Relaxed crystal structures

NaPd3H2 (Cmmm), relaxed in r2SCAN:
{"group": "Cmmm", "cell": {"a": 5.65, "b": 8.598, "c": 2.815}, "sites": [["Na", "2a", 0, 0, 0], ["Pd", "2b", 0.5, 0, 0], ["Pd", "4f", 0.25, 0.25, 0.5], ["H", "4i", 0, 0.2852, 0]]}

NaRh2H2 (I4/mmm), relaxed in r2SCAN:
{"group": "I4/mmm", "cell": {"a": 2.757, "c": 13.911}, "sites": [["Na", "2a", 0, 0, 0], ["Rh", "4e", 0, 0, 0.3204], ["H", "4e", 0, 0, 0.1605]]}

NaPd3H4 (Cmmm), relaxed in r2SCAN:
{"group": "Cmmm", "cell": {"a": 5.89, "b": 8.385, "c": 2.963}, "sites": [["Na", "2a", 0, 0, 0], ["Pd", "2b", 0.5, 0, 0], ["Pd", "4f", 0.25, 0.25, 0.5], ["H", "4i", 0, 0.2777, 0], ["H", "4h", 0.3073, 0, 0.5]]}

Na2PdH3 (Immm), relaxed in r2SCAN:
{"group": "Immm", "cell": {"a": 3.631, "b": 3.631, "c": 11.199}, "sites": [["Pd", "2a", 0, 0, 0], ["H", "2b", 0.5, 0, 0], ["H", "4i", 0, 0, 0.1513], ["Na", "4i", 0, 0, 0.3597]]}

NaPdH2 (P4/mmm), relaxed in r2SCAN:
{"group": "P4/mmm", "cell": {"a": 3.549, "c": 3.427}, "sites": [["Pd", "1a", 0, 0, 0], ["Na", "1d", 0.5, 0.5, 0.5], ["H", "2f", 0, 0.5, 0]]}

Na2PdH4 (I4/mmm), relaxed in r2SCAN:
{"group": "I4/mmm", "cell": {"a": 3.7, "c": 11.208}, "sites": [["Pd", "2a", 0, 0, 0], ["H", "4c", 0, 0.5, 0], ["H", "4e", 0, 0, 0.1521], ["Na", "4e", 0, 0, 0.3613]]}

NaPd3H2 (I4/mmm), relaxed in r2SCAN:
{"group": "I4/mmm", "cell": {"a": 4, "c": 8.561}, "sites": [["Na", "2a", 0, 0, 0], ["Pd", "2b", 0, 0, 0.5], ["Pd", "4d", 0, 0.5, 0.25], ["H", "4e", 0, 0, 0.2803]]}

Na2PdH5 (P4/mmm), relaxed in PBEsol:
{"group": "P4/mmm", "cell": {"a": 5.12, "c": 3.525}, "sites": [["Pd", "1a", 0, 0, 0], ["H", "1b", 0, 0, 0.5], ["H", "4j", 0.2288, 0.2288, 0], ["Na", "2e", 0, 0.5, 0.5]]}

Na2CuH4 (I4/mmm), relaxed in r2SCAN:
{"group": "I4/mmm", "cell": {"a": 3.505, "c": 11.577}, "sites": [["Cu", "2a", 0, 0, 0], ["H", "4c", 0, 0.5, 0], ["H", "4e", 0, 0, 0.147], ["Na", "4e", 0, 0, 0.3589]]}

NaPdH (P4/mmm), relaxed in PBEsol:
{"group": "P4/mmm", "cell": {"a": 3.448, "c": 3.408}, "sites": [["Pd", "1a", 0, 0, 0], ["H", "1b", 0, 0, 0.5], ["Na", "1d", 0.5, 0.5, 0.5]]}

NaPdH2 (P4/mmm), relaxed in PBEsol:
{"group": "P4/mmm", "cell": {"a": 3.53, "c": 3.436}, "sites": [["Pd", "1a", 0, 0, 0], ["Na", "1d", 0.5, 0.5, 0.5], ["H", "2f", 0, 0.5, 0]]}

NaPd2H (Fd-3m), relaxed in PBEsol:
{"group": "Fd-3m", "origin": 2, "cell": {"a": 7.921}, "sites": [["Na", "8a", 0.125, 0.125, 0.125], ["Pd", "16d", 0.5, 0.5, 0.5], ["H", "8b", 0.375, 0.375, 0.375]]}

NaPd3H4 (P-43m), relaxed in r2SCAN:
{"group": "P-43m", "cell": {"a": 4.313}, "sites": [["Na", "1a", 0, 0, 0], ["Pd", "3c", 0, 0.5, 0.5], ["H", "4e", 0.2934, 0.2934, 0.2934]]}

NaPd3H2 (Cmmm), relaxed in r2SCAN:
{"group": "Cmmm", "cell": {"a": 5.881, "b": 8.615, "c": 2.873}, "sites": [["Na", "2a", 0, 0, 0], ["Pd", "2b", 0.5, 0, 0], ["Pd", "4f", 0.25, 0.25, 0.5], ["H", "4j", 0, 0.3643, 0.5]]}
